Relaxed crystal structures

Cs2CaP2O7 (Cm), relaxed in r2SCAN:
{"group": "Cm", "cell": {"a": 10.322, "b": 5.943, "c": 7.4, "beta": 118.42}, "sites": [["Cs", "2a", 0, 0, 0], ["Cs", "2a", 0.4299, 0, 0.3208], ["Ca", "2a", 0.2135, 0, 0.6574], ["P", "2a", 0.6355, 0, 0.9107], ["P", "2a", 0.7873, 0, 0.3989], ["O", "2a", 0.4691, 0, 0.8109], ["O", "2a", 0.6802, 0, 0.1522], ["O", "2a", 0.9465, 0, 0.439], ["O", "4b", 0.2003, 0.2853, 0.874], ["O", "4b", 0.2419, 0.2862, 0.466]]}

CaHfTa2O8 (P2), relaxed in r2SCAN:
{"group": "P2", "cell": {"a": 4.942, "b": 5.765, "c": 5.211, "beta": 92.55}, "sites": [["Ca", "1a", 0, 0.765, 0], ["Hf", "1b", 0, 0.1454, 0.5], ["Ta", "1c", 0.5, 0.2913, 0], ["Ta", "1d", 0.5, 0.6479, 0.5], ["O", "2e", 0.2637, 0.3546, 0.3053], ["O", "2e", 0.3108, 0.5575, 0.8008], ["O", "2e", 0.2402, 0.0926, 0.835], ["O", "2e", 0.2397, 0.8595, 0.3717]]}

CaCeTa2O8 (P2), no spin, relaxed in r2SCAN:
{"group": "P2", "cell": {"a": 5.164, "b": 5.557, "c": 5.324, "beta": 96.68}, "sites": [["Ca", "1a", 0, 0.765, 0], ["Ce", "1b", 0, 0.2194, 0.5], ["Ta", "1c", 0.5, 0.3183, 0], ["Ta", "1d", 0.5, 0.6888, 0.5], ["O", "2e", 0.2702, 0.4259, 0.2552], ["O", "2e", 0.2804, 0.5634, 0.7502], ["O", "2e", 0.2533, 0.0961, 0.8489], ["O", "2e", 0.2521, 0.9103, 0.3584]]}

CaLu2HfO6 (R3), relaxed in r2SCAN:
{"group": "R3", "cell": {"a": 5.637, "c": 14.585}, "sites": [["Ca", "3a", 0, 0, 0.36], ["Hf", "3a", 0, 0, 0.6393], ["Lu", "3a", 0, 0, 0.1379], ["Lu", "3a", 0, 0, 0.8528], ["O", "9b", 0.2965, 0.9702, 0.2396], ["O", "9b", 0.7053, 0.9653, 0.739]]}

CaLu2HfO6 (Pc), no spin, relaxed in r2SCAN:
{"group": "Pn", "cell": {"a": 5.527, "b": 5.798, "c": 8.045, "beta": 89.98}, "sites": [["Ca", "2a", 0.99, 0.7956, 0.25], ["Lu", "2a", 0.0276, 0.6826, 0.7488], ["Lu", "2a", 0.503, 0.7559, 0.0005], ["Hf", "2a", 0.002, 0.2456, 0.001], ["O", "2a", 0.1486, 0.197, 0.2423], ["O", "2a", 0.8842, 0.3153, 0.7593], ["O", "2a", 0.6865, 0.0732, 0.0701], ["O", "2a", 0.2887, 0.4508, 0.9346], ["O", "2a", 0.1648, 0.9352, 0.9316], ["O", "2a", 0.7999, 0.5318, 0.0766]]}

CaLu2HfO6 (P-1), relaxed in r2SCAN:
{"group": "P-1", "cell": {"a": 5.52, "b": 5.795, "c": 8.049, "alpha": 90.22, "beta": 89.97, "gamma": 90.47}, "sites": [["Ca", "2i", 0.9855, 0.0546, 0.2529], ["Lu", "2i", 0.5251, 0.5622, 0.2494], ["Lu", "1d", 0.5, 0, 0], ["Lu", "1g", 0, 0.5, 0.5], ["Hf", "1c", 0, 0.5, 0], ["Hf", "1f", 0.5, 0, 0.5], ["O", "2i", 0.1449, 0.4497, 0.2411], ["O", "2i", 0.3782, 0.9283, 0.2583], ["O", "2i", 0.692, 0.3184, 0.0701], ["O", "2i", 0.7953, 0.805, 0.4341], ["O", "2i", 0.1927, 0.2122, 0.9244], ["O", "2i", 0.3263, 0.6925, 0.5735]]}
